Relaxed crystal structures

ZnAuF5 (P-1), relaxed in r2SCAN:
{"group": "P-1", "cell": {"a": 3.827, "b": 4.989, "c": 5.478, "alpha": 91.13, "beta": 98.12, "gamma": 109.21}, "sites": [["Zn", "1a", 0, 0, 0], ["Au", "1g", 0, 0.5, 0.5], ["F", "1d", 0.5, 0, 0], ["F", "2i", 0.1408, 0.3697, 0.8167], ["F", "2i", 0.1878, 0.2345, 0.343]]}

AgAuF5 (P-1), relaxed in r2SCAN:
{"group": "P-1", "cell": {"a": 4.031, "b": 4.742, "c": 5.992, "alpha": 93.02, "beta": 100.73, "gamma": 106.6}, "sites": [["Ag", "1a", 0, 0, 0], ["Au", "1g", 0, 0.5, 0.5], ["F", "1d", 0.5, 0, 0], ["F", "2i", 0.1261, 0.4066, 0.8083], ["F", "2i", 0.214, 0.2233, 0.3801]]}

PdAuF5 (P-1), relaxed in r2SCAN:
{"group": "P-1", "cell": {"a": 4.147, "b": 5.016, "c": 5.571, "alpha": 91.4, "beta": 101.4, "gamma": 110.82}, "sites": [["Pd", "1a", 0, 0, 0], ["Au", "1g", 0, 0.5, 0.5], ["F", "1d", 0.5, 0, 0], ["F", "2i", 0.1451, 0.3908, 0.8245], ["F", "2i", 0.2006, 0.2489, 0.3607]]}

Ag(BF4)F (C2/c), relaxed in r2SCAN:
{"group": "C2/c", "cell": {"a": 7.301, "b": 8.407, "c": 7.488, "beta": 118.33}, "sites": [["Ag", "4b", 0, 0.5, 0], ["B", "4e", 0, 0.1611, 0.25], ["F", "4e", 0, 0.5904, 0.25], ["F", "8f", 0.15, 0.0664, 0.4023], ["F", "8f", 0.098, 0.2578, 0.1669]]}

PdBF5 (Imm2), relaxed in r2SCAN:
{"group": "Imm2", "cell": {"a": 13.09, "b": 6.865, "c": 4.176}, "sites": [["Pd", "4c", 0.1539, 0, 0], ["B", "4c", 0.3896, 0, 0.6666], ["F", "2a", 0, 0, 0.0393], ["F", "4c", 0.1645, 0, 0.4994], ["F", "2b", 0, 0.5, 0.3051], ["F", "4c", 0.3297, 0, 0.9349], ["F", "8e", 0.1189, 0.3341, -0.0124]]}

PdAuF5 (Cm), relaxed in r2SCAN:
{"group": "Cm", "cell": {"a": 7.463, "b": 15.977, "c": 4.11, "beta": 114.24}, "sites": [["Pd", "4b", 0, 0.1256, 0], ["Au", "4b", 0.4978, 0.1238, -0.0202], ["F", "2a", -0.0348, 0, -0.024], ["F", "4b", 0, 0.1266, 0.5003], ["F", "2a", 0.4548, 0, -0.1504], ["F", "4b", 0.313, 0.1165, 0.2146], ["F", "4b", 0.6868, 0.1321, -0.2441], ["F", "4b", 0.534, 0.2459, 0.0789]]}

BeNiF5 (P4/n), relaxed in r2SCAN:
{"group": "P4/n", "origin": 2, "cell": {"a": 6.04, "c": 3.855}, "sites": [["Ni", "2c", 0.25, 0.25, 0.22], ["F", "2c", 0.25, 0.25, 0.723], ["Be", "2a", 0.25, 0.75, 0], ["F", "8g", 0.3131, 0.5471, 0.2291]]}

BeCoF5 (P4/n), relaxed in r2SCAN:
{"group": "P4/n", "origin": 2, "cell": {"a": 6.239, "c": 3.796}, "sites": [["Co", "2c", 0.25, 0.25, 0.2387], ["F", "2c", 0.25, 0.25, 0.729], ["Be", "2a", 0.25, 0.75, 0], ["F", "8g", 0.3137, 0.5512, 0.2232]]}

PdAuF5 (P-1), relaxed in HSE06:
{"group": "P-1", "cell": {"a": 4.161, "b": 5.181, "c": 5.64, "alpha": 91.67, "beta": 99.92, "gamma": 108.05}, "sites": [["Pd", "1a", 0, 0, 0], ["Au", "1g", 0, 0.5, 0.5], ["F", "1d", 0.5, 0, 0], ["F", "2i", 0.1227, 0.3741, 0.8088], ["F", "2i", 0.1888, 0.2535, 0.3529]]}
